Relaxed structures from a DFT study of interstitial H near the interface of SiO2 on 4H-SiC(1-100)

They can include metastable forms and reference structures, such as a clean host or a free molecule. Learned potentials proposed many of the starting structures, and made any amorphous part.

A periodic cell (C80H5O69Si112, charge +1), relaxed in r2SCAN:
266
Lattice="12.3112 0 0 0 10.0772 0 -0.1149 0.7693 25.09" pbc="T T T"
C 4.614 7.198 0.148
Si 7.634 5.173 0.183
Si 4.538 5.285 0.162
C 7.77 7.078 0.199
C 1.5 7.19 0.231
H 3.046 10.037 0.164
Si 10.761 5.152 0.341
Si 1.49 5.3 0.303
C 10.752 7.044 0.366
C 6.085 4.585 1.049
Si 6.172 7.781 1.042
Si -0.006 2.66 1.148
Si 6.107 2.701 1.126
Si 3.037 2.792 1.111
C 9.165 4.55 1.125
Si 3.066 7.771 1.117
Si 9.196 2.706 1.215
C 0.001 4.545 1.17
C 3.045 4.685 1.178
Si 9.224 7.768 1.189
Si 12.292 7.769 1.172
C 3.054 9.64 1.189
C 12.244 9.648 1.183
C 6.178 9.664 1.15
C 9.203 9.663 1.168
Si 1.508 0.205 2.026
Si 4.604 0.213 2.006
C 1.538 2.097 2.024
C 4.562 2.111 1.997
Si 7.677 0.199 2.075
Si 10.733 0.196 2.081
C 7.644 2.095 2.06
C 10.753 2.09 2.065
C 6.159 7.127 2.849
Si 6.12 5.227 2.865
Si 9.192 5.222 2.906
Si 12.293 5.211 2.938
Si 3.055 5.261 2.937
C 3.063 7.149 2.913
C 9.218 7.118 2.945
C 12.296 7.112 2.938
Si 1.521 2.719 3.803
Si 4.582 2.722 3.784
Si 7.663 2.717 3.816
Si 10.75 2.715 3.822
C 1.521 4.607 3.837
C 4.595 4.611 3.801
C 7.655 4.604 3.796
C 10.738 4.602 3.812
Si 7.674 7.745 3.802
Si 10.757 7.742 3.827
Si 1.522 7.757 3.812
Si 4.614 7.762 3.77
C 1.508 9.646 3.812
C 7.681 9.633 3.837
C 10.744 9.63 3.845
C 4.607 9.651 3.794
Si 3.058 0.197 4.674
Si 6.139 0.199 4.686
Si 9.214 0.193 4.724
Si 12.285 0.196 4.702
C -0.022 2.093 4.704
C 3.053 2.092 4.692
C 6.123 2.092 4.683
C 9.21 2.09 4.713
Si 1.512 5.237 5.606
Si 4.598 5.238 5.572
Si 7.67 5.237 5.576
Si 10.743 5.236 5.588
C 1.519 7.133 5.605
C 4.607 7.136 5.568
C 7.677 7.128 5.588
C 10.755 7.126 5.608
Si 6.14 2.719 6.444
Si 3.05 2.722 6.455
Si 9.216 2.717 6.483
Si 12.275 2.722 6.47
C 3.06 4.608 6.491
C 6.129 4.606 6.462
C 9.212 4.606 6.481
C 12.274 4.61 6.496
Si -0.024 7.748 6.497
Si 3.067 7.749 6.469
Si 6.143 7.75 6.466
Si 9.217 7.753 6.487
C 3.056 9.644 6.466
C 6.151 9.639 6.466
C 9.223 9.641 6.502
C 12.278 9.637 6.485
C 4.6 2.092 7.317
Si 1.496 10.279 7.321
Si 4.617 10.277 7.299
C 1.5 2.093 7.35
C 7.672 2.09 7.352
C 10.757 2.098 7.397
Si 7.685 10.274 7.366
Si 10.755 10.277 7.395
Si 6.135 5.239 8.228
C 6.147 7.131 8.249
Si 3.059 5.231 8.273
Si 9.215 5.238 8.26
Si 12.261 5.239 8.278
C -0.026 7.133 8.297
C 3.069 7.127 8.266
C 9.22 7.132 8.271
Si 1.465 2.732 9.11
Si 4.63 2.744 9.059
Si 7.676 2.717 9.118
C 1.492 4.606 9.15
C 7.662 4.603 9.099
Si 4.619 7.72 9.149
C 1.503 9.639 9.137
C 4.622 9.62 9.1
C 7.688 9.641 9.144
Si 10.752 2.724 9.184
C 4.617 4.614 9.166
C 10.732 4.614 9.214
Si 1.532 7.731 9.161
Si 7.684 7.754 9.154
Si 10.738 7.755 9.194
C 10.771 9.646 9.184
Si 3.086 0.302 9.66
C 3.062 2.093 9.882
C 6.116 2.081 9.958
C 9.202 2.085 10.027
Si 6.149 10.28 9.996
C -0.008 2.11 10.114
Si -0.021 10.29 10.103
Si 9.224 10.279 10.052
Si 7.651 5.233 10.849
Si 1.483 5.224 10.929
C 4.657 7.112 10.948
C 7.685 7.132 10.938
Si 4.652 5.208 10.991
Si 10.719 5.258 11.027
C 1.538 7.124 10.955
C 10.719 7.152 11.008
H 2.635 9.518 11.071
Si 3.037 2.668 11.622
Si 6.074 2.676 11.717
C 3.033 4.552 11.749
Si 9.212 2.686 11.804
C 9.122 4.561 11.785
Si -0.024 7.755 11.83
Si 6.182 7.792 11.835
C 6.138 9.668 11.754
C 9.22 9.691 11.84
Si -0.019 2.754 11.938
C 6.207 4.546 11.863
C -0.045 4.647 11.939
Si 3.123 7.59 11.88
Si 9.175 7.813 11.889
C -0.013 9.623 11.903
C 3.044 9.442 12.102
C 4.519 2.059 12.586
C 7.604 2.112 12.636
C 1.607 2.024 12.657
C 10.734 2.081 12.728
Si 4.634 10.264 12.695
Si 7.653 10.324 12.679
Si 1.499 10.217 12.839
Si 10.748 10.283 12.809
O 8.694 4.941 13.155
O 3.332 6.816 13.304
O -0.033 7.098 13.332
Si 7.152 4.448 13.538
Si 2.987 5.238 13.489
O 6.374 7.494 13.461
O 8.963 7.559 13.518
Si 0.078 5.494 13.638
H 10.666 2.477 13.753
O 2.136 2.515 13.94
O 7.297 2.83 13.887
Si 3.782 2.713 14.147
H 4.697 9.829 14.103
O 1.553 5.184 14.216
O 7.6 9.715 14.19
O 4.026 4.332 14.345
Si 7.643 8.083 14.351
O 1.591 9.817 14.389
O 10.81 9.791 14.368
O 11.356 5.097 14.805
O 6.638 5.127 14.871
O 4.186 2.01 15.513
O 2.751 7.763 15.753
Si 1.689 8.997 15.785
O 7.607 7.805 15.94
Si 11.144 9.394 15.917
O 0.173 8.475 16.038
O 10.986 3.099 16.447
Si 11.299 4.687 16.376
Si 6.075 5.163 16.389
O 5.033 6.409 16.435
O 9.895 8.678 16.604
O 11.484 0.621 16.784
Si 3.96 7.537 16.835
Si 4.17 2.819 16.93
O 5.455 3.773 16.936
O 2.216 10.059 16.895
O 2.923 3.841 17.061
O 0.42 4.934 17.131
O 10.081 5.456 17.086
O 4.598 9.037 17.095
O 7.375 5.271 17.292
Si 8.456 8.346 17.259
Si 11.665 2.037 17.465
O 0.904 2.425 17.7
Si 1.508 3.926 17.825
Si 3.578 10.14 17.791
O 4.144 1.575 17.97
Si 8.763 5.529 18.03
O 7.732 9.637 17.97
O 3.234 7.112 18.222
O 8.638 7.139 18.359
O 11.004 2.143 18.926
O 8.872 4.356 19.161
O 3.25 9.579 19.273
O 1.802 4.336 19.357
Si 8.004 10.197 19.506
Si 3.349 7.984 19.59
O 9.58 9.775 19.602
O 7.883 1.777 19.794
O 4.833 7.7 20.151
Si 8.555 3.237 20.33
O 11.694 8.148 20.335
Si 11.276 2.154 20.526
O 2.091 7.578 20.489
O 7.004 9.304 20.477
Si 10.669 9.364 20.724
Si 1.202 4.333 20.86
O 0.205 3.068 20.997
O 11.534 10.708 21.025
O 9.906 2.783 21.108
O 0.377 5.725 21.06
Si 0.605 7.332 21.07
Si 6.118 8.043 21.068
O 6.961 6.666 21.243
O 7.787 4.165 21.455
O 2.437 4.145 21.93
O 9.674 8.972 21.93
Si 7.816 5.636 22.168
O 9.256 6.416 22.365
O 5.492 8.327 22.527
O 0.609 7.898 22.573
Si 9.381 7.893 23.062
O 2.939 8.962 23.105
Si 2.748 4.511 23.475
Si 1.407 8.794 23.632
Si 4.477 8.929 23.602
O 4.099 5.422 23.745
O 7.316 5.466 23.717
O 0.777 10.311 23.677
O 4.971 10.495 23.729
O 7.653 0.907 23.848
O 10.502 0.88 23.877
O 1.465 5.426 23.897
O 8.004 8.248 23.898
H 10.709 5.496 24.025
O 10.656 8.141 24.042
Si 6.176 1.123 24.54
Si 11.991 1.046 24.55
Si 9.077 1.215 24.585
O 2.865 3.267 24.558
O 5.964 2.733 24.739
O -0.084 2.665 24.76
O 9.088 2.837 24.805

A periodic cell (C80H5O69Si112, charge +1), relaxed in r2SCAN:
266
Lattice="12.3112 0 0 0 10.0772 0 -0.1149 0.7693 25.09" pbc="T T T"
Si 7.63 5.169 0.183
Si 4.536 5.279 0.167
C 7.767 7.073 0.203
C 1.497 7.184 0.234
C 4.612 7.193 0.151
H 3.043 10.032 0.173
Si 10.757 5.146 0.344
Si 1.487 5.294 0.307
C 10.749 7.038 0.368
Si 6.169 7.775 1.048
Si 6.104 2.695 1.134
Si 3.035 2.785 1.118
C 9.161 4.544 1.127
C 6.082 4.579 1.052
Si 3.063 7.764 1.122
Si 9.193 2.7 1.223
Si 12.303 2.654 1.155
C -0.003 4.539 1.172
C 3.042 4.678 1.181
Si 9.221 7.762 1.193
Si 12.289 7.763 1.177
C 3.051 9.633 1.197
C 12.242 9.641 1.192
C 6.174 9.658 1.159
C 9.2 9.657 1.179
Si 1.506 0.197 2.037
Si 4.6 0.206 2.017
C 1.536 2.09 2.031
C 4.559 2.104 2.005
Si 7.672 0.193 2.085
Si 10.732 0.189 2.092
C 7.641 2.089 2.068
C 10.751 2.084 2.072
Si 6.117 5.22 2.869
Si 9.188 5.215 2.91
Si 12.29 5.204 2.942
Si 3.052 5.253 2.941
C 3.06 7.141 2.916
C 6.155 7.119 2.853
C 9.214 7.112 2.947
C 12.293 7.105 2.941
Si 1.52 2.709 3.812
Si 4.577 2.713 3.793
Si 7.658 2.709 3.824
Si 10.749 2.706 3.83
C 1.518 4.598 3.84
C 4.591 4.603 3.805
C 7.651 4.597 3.8
C 10.735 4.594 3.816
Si 1.52 7.749 3.817
Si 7.67 7.739 3.805
Si 10.755 7.735 3.83
Si 4.609 7.755 3.776
C 1.508 9.637 3.823
C 4.601 9.643 3.806
C 7.675 9.627 3.848
C 10.745 9.624 3.856
Si -0.022 0.187 4.721
Si 3.054 0.187 4.694
Si 6.13 0.19 4.703
Si 9.211 0.185 4.728
C -0.022 2.084 4.713
C 3.05 2.082 4.702
C 6.118 2.083 4.692
C 9.207 2.082 4.717
Si 1.51 5.228 5.61
Si 4.593 5.229 5.577
Si 7.664 5.229 5.579
Si 10.741 5.227 5.59
C 1.516 7.122 5.607
C 4.602 7.126 5.572
C 7.672 7.121 5.589
C 10.751 7.118 5.609
Si 3.047 2.707 6.468
Si 6.129 2.707 6.455
Si 9.214 2.709 6.486
Si 12.28 2.709 6.481
C 3.056 4.597 6.496
C 6.124 4.594 6.465
C 9.208 4.598 6.482
C 12.273 4.598 6.498
Si -0.027 7.743 6.497
Si 3.062 7.741 6.474
Si 6.138 7.746 6.466
Si 9.212 7.746 6.485
C -0.021 9.632 6.509
C 3.052 9.631 6.486
C 6.135 9.634 6.486
C 9.219 9.634 6.504
C 4.591 2.079 7.333
C 1.502 2.079 7.367
C 7.668 2.083 7.354
C 10.754 2.091 7.4
Si 1.517 10.265 7.379
Si 4.593 10.263 7.35
Si 7.679 10.268 7.365
Si 10.755 10.27 7.394
Si 6.127 5.225 8.228
C 6.147 7.119 8.243
Si 3.055 5.22 8.276
Si 9.211 5.232 8.257
Si 12.262 5.225 8.277
C -0.037 7.12 8.288
C 3.063 7.117 8.271
C 9.213 7.125 8.269
Si 1.483 2.696 9.129
Si 4.603 2.708 9.078
Si 7.672 2.714 9.116
C 7.659 4.601 9.1
Si 1.512 7.735 9.145
Si 4.626 7.725 9.132
Si 7.679 7.751 9.148
C 4.603 9.614 9.143
C 7.688 9.637 9.143
Si 10.751 2.718 9.184
C 1.491 4.583 9.153
C 4.609 4.593 9.17
C 10.729 4.609 9.213
Si 10.731 7.75 9.183
C 1.518 9.626 9.196
C 10.762 9.64 9.179
C 3.058 2.042 9.933
C 6.116 2.077 9.961
C 9.199 2.084 10.026
Si 3.083 10.245 9.992
Si 6.149 10.274 9.983
Si 9.222 10.279 10.045
C -0.015 2.101 10.119
Si -0.03 10.278 10.091
Si 7.651 5.243 10.843
Si 1.469 5.221 10.916
C 1.497 7.113 10.922
C 4.666 7.109 10.923
C 7.677 7.141 10.939
Si 4.653 5.211 10.978
Si 10.714 5.262 11.018
C 10.706 7.154 10.998
Si 3.029 2.712 11.62
Si 6.088 2.704 11.702
C 3.029 4.591 11.75
Si 3.089 7.604 11.73
Si 9.211 2.695 11.795
C 9.12 4.569 11.779
Si -0.044 7.76 11.819
Si 6.175 7.797 11.837
C 6.16 9.681 11.751
C 9.222 9.696 11.838
Si -0.03 2.767 11.932
C 6.211 4.564 11.862
C -0.053 4.655 11.935
Si 9.17 7.818 11.883
C 3.052 9.52 11.892
C -0.043 9.627 11.889
C 4.523 2.126 12.594
C 7.605 2.124 12.635
C 1.605 2.063 12.659
C 10.729 2.093 12.727
Si 1.477 10.256 12.724
Si 7.673 10.337 12.679
Si 4.727 10.375 12.665
Si 10.741 10.297 12.805
H 3.312 9.258 12.955
O 8.7 4.95 13.152
O 3.264 6.921 13.221
O 12.246 7.109 13.321
Si 7.159 4.458 13.536
Si 2.976 5.327 13.464
O 6.364 7.512 13.467
O 8.958 7.567 13.514
Si 0.068 5.508 13.63
H 10.658 2.487 13.751
O 7.305 2.84 13.887
O 2.124 2.529 13.954
Si 3.765 2.787 14.148
H 4.694 9.881 14.061
O 1.553 5.242 14.205
O 1.711 9.74 14.241
O 7.602 9.728 14.19
O 4.005 4.411 14.332
Si 7.645 8.095 14.351
O 10.812 9.825 14.369
O 11.364 5.093 14.806
O 6.643 5.135 14.869
O 4.204 2.074 15.497
O 2.789 7.762 15.727
Si 1.739 9.007 15.697
O 7.63 7.819 15.939
Si 11.167 9.412 15.907
O 0.217 8.517 15.963
Si 11.316 4.687 16.377
Si 6.1 5.175 16.394
O 5.062 6.423 16.443
O 11.004 3.099 16.454
O 9.933 8.672 16.601
O 11.507 0.621 16.797
Si 3.979 7.541 16.832
O 2.262 10.105 16.773
Si 4.188 2.845 16.932
O 5.475 3.794 16.956
O 2.939 3.862 17.072
O 0.438 4.937 17.13
O 10.106 5.462 17.091
O 4.612 9.044 17.087
O 7.407 5.282 17.284
Si 8.487 8.355 17.257
Si 11.684 2.04 17.475
O 0.926 2.43 17.705
Si 3.579 10.157 17.742
Si 1.521 3.934 17.833
O 4.159 1.582 17.947
Si 8.788 5.538 18.033
O 7.76 9.646 17.962
O 3.237 7.117 18.21
O 8.664 7.149 18.358
O 11.022 2.148 18.934
O 8.889 4.365 19.163
O 3.187 9.594 19.208
O 1.809 4.341 19.365
Si 8.014 10.207 19.504
Si 3.331 8.01 19.567
O 9.589 9.788 19.608
O 7.889 1.787 19.787
O 4.819 7.762 20.136
Si 8.559 3.246 20.329
O 11.69 8.154 20.341
Si 11.28 2.16 20.537
O 2.083 7.596 20.475
O 7.01 9.314 20.469
Si 10.67 9.373 20.736
Si 1.207 4.339 20.869
O 0.207 3.076 21.008
O 11.537 10.715 21.039
O 9.906 2.789 21.11
O 0.383 5.731 21.059
Si 0.604 7.339 21.071
Si 6.11 8.061 21.062
O 6.938 6.672 21.231
O 7.78 4.175 21.445
O 2.442 4.146 21.934
O 9.67 8.981 21.937
Si 7.801 5.646 22.161
O 9.241 6.427 22.351
O 5.489 8.334 22.523
O 0.612 7.898 22.575
Si 9.374 7.896 23.064
O 2.937 8.961 23.108
Si 2.748 4.506 23.482
Si 1.407 8.792 23.639
Si 4.475 8.927 23.607
O 4.099 5.418 23.749
O 7.309 5.472 23.712
O 0.774 10.307 23.683
O 4.968 10.492 23.736
O 7.65 0.901 23.857
O 10.499 0.873 23.887
O 1.463 5.421 23.9
O 7.998 8.247 23.902
H 10.7 5.493 24.026
O 10.652 8.132 24.042
Si 6.174 1.118 24.55
Si 11.988 1.04 24.56
Si 9.075 1.208 24.596
O 2.863 3.261 24.563
O 5.962 2.728 24.746
O -0.087 2.659 24.766
O 9.085 2.83 24.813

A periodic cell (C80H5O69Si112, net moment 1 μB), relaxed in r2SCAN:
266
Lattice="12.3112 0 0 0 10.0772 0 -0.1149 0.7693 25.09" pbc="T T T"
C 4.617 7.207 0.145
Si 7.633 5.179 0.184
Si 4.541 5.293 0.168
C 7.769 7.084 0.193
C 1.502 7.199 0.229
H 3.047 10.048 0.163
Si 10.76 5.159 0.344
Si 1.491 5.309 0.307
C 10.751 7.051 0.361
Si 6.175 7.788 1.043
Si 6.108 2.708 1.132
Si 3.04 2.799 1.119
C 6.086 4.592 1.05
C 9.164 4.557 1.124
Si 3.069 7.78 1.118
C 6.18 9.672 1.15
Si -0.005 2.668 1.151
Si 9.195 2.713 1.22
C 0.001 4.553 1.168
C 3.047 4.693 1.178
Si 9.221 7.775 1.186
Si 12.29 7.777 1.17
C 3.055 9.649 1.187
C 9.201 9.67 1.168
C 12.244 9.656 1.182
Si 1.51 0.212 2.03
Si 4.606 0.221 2.011
C 1.539 2.104 2.023
C 4.564 2.119 2
Si 7.675 0.206 2.083
Si 10.732 0.204 2.084
C 7.644 2.103 2.065
C 10.753 2.099 2.066
C 6.162 7.134 2.841
Si 6.121 5.235 2.871
Si 9.19 5.23 2.911
Si 12.292 5.219 2.941
Si 3.056 5.269 2.941
C 9.213 7.126 2.936
C 12.292 7.12 2.928
C 3.067 7.157 2.904
Si 1.523 2.726 3.807
Si 4.582 2.729 3.793
Si 7.661 2.723 3.827
Si 10.751 2.723 3.829
C 1.521 4.612 3.832
C 4.595 4.619 3.802
C 7.654 4.612 3.8
C 10.737 4.61 3.812
Si 1.523 7.765 3.802
Si 4.618 7.771 3.766
Si 7.673 7.753 3.806
Si 10.752 7.751 3.82
C 7.678 9.641 3.841
C 10.742 9.64 3.84
C 1.51 9.655 3.811
C 4.608 9.66 3.791
Si 3.063 0.21 4.682
Si 6.133 0.204 4.704
Si 9.213 0.199 4.73
Si 12.283 0.211 4.706
C -0.02 2.105 4.703
C 3.053 2.104 4.693
C 6.121 2.098 4.691
C 9.21 2.097 4.716
C 4.615 7.144 5.549
Si 1.514 5.241 5.606
Si 4.597 5.249 5.579
Si 7.667 5.244 5.585
Si 10.744 5.246 5.593
C 1.52 7.13 5.574
C 7.675 7.136 5.588
C 10.746 7.136 5.588
Si 3.067 7.774 6.441
Si -0.028 2.729 6.481
Si 3.05 2.727 6.468
Si 6.13 2.721 6.461
Si 9.216 2.723 6.493
C 3.06 4.616 6.495
C 6.127 4.61 6.466
C 9.212 4.613 6.483
C 12.276 4.616 6.499
Si -0.023 7.776 6.463
Si 6.139 7.761 6.47
Si 9.217 7.76 6.487
C 6.139 9.649 6.48
C 9.218 9.648 6.503
C 3.069 9.666 6.458
C 12.271 9.667 6.477
C 4.594 2.097 7.333
Si 1.513 10.288 7.344
C 1.504 2.114 7.356
C 7.67 2.095 7.357
C 10.757 2.107 7.401
Si 4.598 10.28 7.35
Si 7.678 10.277 7.373
Si 10.754 10.287 7.392
Si 6.127 5.237 8.238
C 3.114 7.115 8.235
C 6.147 7.13 8.248
Si 3.06 5.232 8.288
Si 9.215 5.241 8.267
Si 12.269 5.235 8.289
C 9.219 7.135 8.271
C 12.232 7.116 8.258
Si 1.517 7.965 8.55
Si 1.494 2.711 9.141
Si 4.598 2.715 9.09
Si 7.668 2.717 9.128
C 7.661 4.605 9.103
C 4.599 9.627 9.125
C 7.686 9.644 9.149
Si 10.756 2.724 9.194
C 1.497 4.621 9.18
C 4.613 4.605 9.177
C 10.734 4.616 9.22
Si 4.628 7.746 9.154
Si 7.681 7.758 9.152
Si 10.735 7.762 9.197
C 10.764 9.648 9.181
C 1.505 9.702 9.161
C 3.06 2.056 9.932
C 6.114 2.079 9.97
C 9.201 2.088 10.03
Si 3.073 10.232 10.028
Si 6.135 10.272 10.001
C -0.012 2.105 10.124
Si -0.026 10.276 10.105
Si 9.221 10.282 10.055
H 1.564 7.613 10.315
Si 7.652 5.239 10.852
C 4.662 7.117 10.943
C 7.687 7.138 10.938
Si 1.492 5.21 10.981
Si 4.652 5.221 10.996
Si 10.726 5.259 11.032
C 10.723 7.154 11.008
C 1.528 7.065 11.258
Si 3.046 2.694 11.636
Si 6.072 2.679 11.727
Si 9.212 2.69 11.804
C 3.053 4.574 11.784
C 9.126 4.566 11.785
Si 6.184 7.803 11.836
C 3.086 9.562 11.82
C 6.146 9.677 11.769
C 9.225 9.697 11.848
Si -0.018 2.747 11.947
C 6.213 4.552 11.87
Si 3.172 7.69 11.902
Si 9.177 7.819 11.884
Si 12.234 7.759 11.932
C -0.022 9.623 11.912
C -0.049 4.634 11.958
C 4.524 2.084 12.614
C 7.608 2.117 12.642
C 1.613 2.042 12.665
C 10.73 2.088 12.734
Si 1.573 10.215 12.709
Si 4.607 10.277 12.669
Si 7.653 10.329 12.684
Si 10.756 10.298 12.815
O 8.703 4.948 13.159
O 3.444 6.897 13.328
O 12.085 7.081 13.417
Si 7.161 4.45 13.535
Si 3.025 5.327 13.496
O 6.391 7.493 13.463
O 8.976 7.565 13.517
Si 0.059 5.487 13.65
H 10.661 2.487 13.755
O 7.316 2.837 13.897
O 2.118 2.519 13.969
H 4.645 9.81 14.071
Si 3.765 2.75 14.153
O 1.57 5.311 14.19
O 1.728 9.693 14.237
O 7.612 9.719 14.2
Si 7.656 8.088 14.346
O 4.003 4.371 14.381
O 10.823 9.838 14.391
O 11.389 4.987 14.823
O 6.653 5.121 14.88
O 4.191 2.038 15.514
Si 1.756 8.988 15.689
O 2.781 7.727 15.768
O 7.637 7.8 15.938
Si 11.18 9.394 15.914
O 0.231 8.508 15.978
Si 11.319 4.635 16.397
Si 6.104 5.146 16.397
O 10.991 3.054 16.502
O 5.068 6.394 16.468
O 9.946 8.64 16.6
Si 3.983 7.511 16.849
O 2.277 10.091 16.769
O 11.499 0.577 16.857
Si 4.194 2.815 16.937
O 5.482 3.764 16.962
O 2.947 3.833 17.108
O 10.111 5.435 17.092
O 4.62 9.011 17.112
O 0.435 4.894 17.156
Si 8.497 8.334 17.247
O 7.407 5.252 17.3
Si 11.689 2.002 17.511
O 0.933 2.391 17.731
Si 3.585 10.135 17.742
Si 1.525 3.897 17.853
O 4.174 1.556 17.962
Si 8.793 5.519 18.031
O 7.777 9.629 17.961
O 3.251 7.082 18.235
O 8.67 7.13 18.356
O 11.037 2.141 18.974
O 8.905 4.355 19.174
O 3.177 9.575 19.209
O 1.797 4.312 19.387
Si 8.029 10.197 19.496
Si 3.336 7.996 19.573
O 9.606 9.79 19.605
O 7.9 1.779 19.786
O 4.825 7.765 20.147
Si 8.566 3.237 20.336
O 11.701 8.15 20.342
O 2.094 7.58 20.491
O 7.024 9.309 20.468
Si 11.283 2.152 20.574
Si 10.679 9.367 20.737
Si 1.204 4.332 20.889
O 9.901 2.776 21.137
O 0.201 3.074 21.059
O 0.383 5.728 21.074
Si 0.611 7.335 21.078
Si 6.119 8.063 21.065
O 11.544 10.705 21.065
O 6.941 6.67 21.236
O 7.78 4.171 21.446
O 2.45 4.149 21.943
O 9.667 8.972 21.925
Si 7.804 5.643 22.163
O 9.246 6.421 22.348
O 5.499 8.346 22.524
O 0.615 7.908 22.576
Si 9.374 7.893 23.058
O 2.942 8.975 23.102
Si 2.756 4.519 23.488
Si 1.413 8.806 23.637
Si 4.481 8.941 23.605
O 4.106 5.43 23.748
O 7.313 5.474 23.713
O 0.778 10.321 23.677
O 4.973 10.507 23.727
O 7.654 0.915 23.846
O 10.502 0.887 23.879
O 1.47 5.434 23.898
O 7.997 8.249 23.888
H 10.703 5.506 24.026
O 10.651 8.14 24.033
Si 6.179 1.132 24.545
Si 11.991 1.055 24.555
Si 9.077 1.222 24.59
O 2.87 3.272 24.563
O 5.968 2.742 24.741
O -0.085 2.674 24.758
O 9.086 2.844 24.807
